Relaxed point defects in C6Hf4Sc4Bi (P2/m)

Each is one defect in a periodic cell, named by the atoms that it adds and removes. Nearby atoms may have rearranged, and its site needn't be the most stable one. Unless it was free, the lattice is the bulk crystal's, which may come from another functional.

One interstitial He atom (Bi4C24HeHf16Sc16), relaxed in r2SCAN with the lattice free:
61
Lattice="-3.8081 0 -12.5302 9.5592 6.6803 12.5085 19.1183 0 25.0171" pbc="T T T"
Sc 2.842 1.67 -3.811
Hf 3.833 3.339 -1.311
C 2.88 1.67 0.001
C 5.755 3.34 -0.011
C 5.756 6.68 -0.011
Hf 4.804 1.67 1.286
Hf 4.802 5.01 1.287
C 6.726 1.67 2.717
C 3.84 3.345 2.699
C 6.729 5.011 2.721
Sc 2.929 1.683 3.803
Sc 5.747 3.34 3.822
He 7.68 6.68 5.258
Bi 10.516 1.669 6.244
Bi 4.807 1.668 6.269
Sc 12.396 1.673 8.699
Sc 9.57 3.342 8.688
Sc 12.401 5.009 8.698
Sc 9.578 6.68 8.692
C 8.592 1.67 9.791
C 11.48 3.341 9.807
C 8.59 5.011 9.79
C 11.483 6.68 9.808
Hf 10.516 1.67 11.222
Hf 13.392 3.34 11.197
Hf 10.517 5.01 11.222
Hf 13.392 6.68 11.197
C 12.439 1.669 12.508
C 15.314 3.339 12.498
C 12.439 5.009 12.509
C 15.313 6.68 12.498
Hf 14.361 1.669 13.795
Hf 11.485 3.339 13.82
Hf 14.363 5.009 13.795
Hf 11.485 6.68 13.822
C 16.288 1.668 15.23
C 13.399 3.334 15.208
C 16.285 5.009 15.225
C 13.396 6.68 15.216
Sc 12.475 1.669 16.321
Sc 15.306 3.339 16.331
Sc 12.488 4.996 16.311
Sc 15.306 6.68 16.329
Bi 14.367 5.011 18.777
Bi 20.075 5.01 18.753
Sc 19.13 3.337 21.196
Sc 21.955 5.006 21.208
Sc 19.132 6.68 21.199
C 18.149 1.668 22.299
C 21.039 3.338 22.316
C 18.151 5.009 22.3
C 21.04 6.68 22.316
Hf 20.076 1.669 23.731
Hf 20.075 5.009 23.73
Hf 22.951 6.68 23.704
C 21.998 5.009 25.017
Hf 21.044 3.34 26.329
Hf 21.044 6.68 26.328
C 22.951 6.68 27.717
Sc 22.035 5.01 28.83
Sc 24.851 6.68 28.828
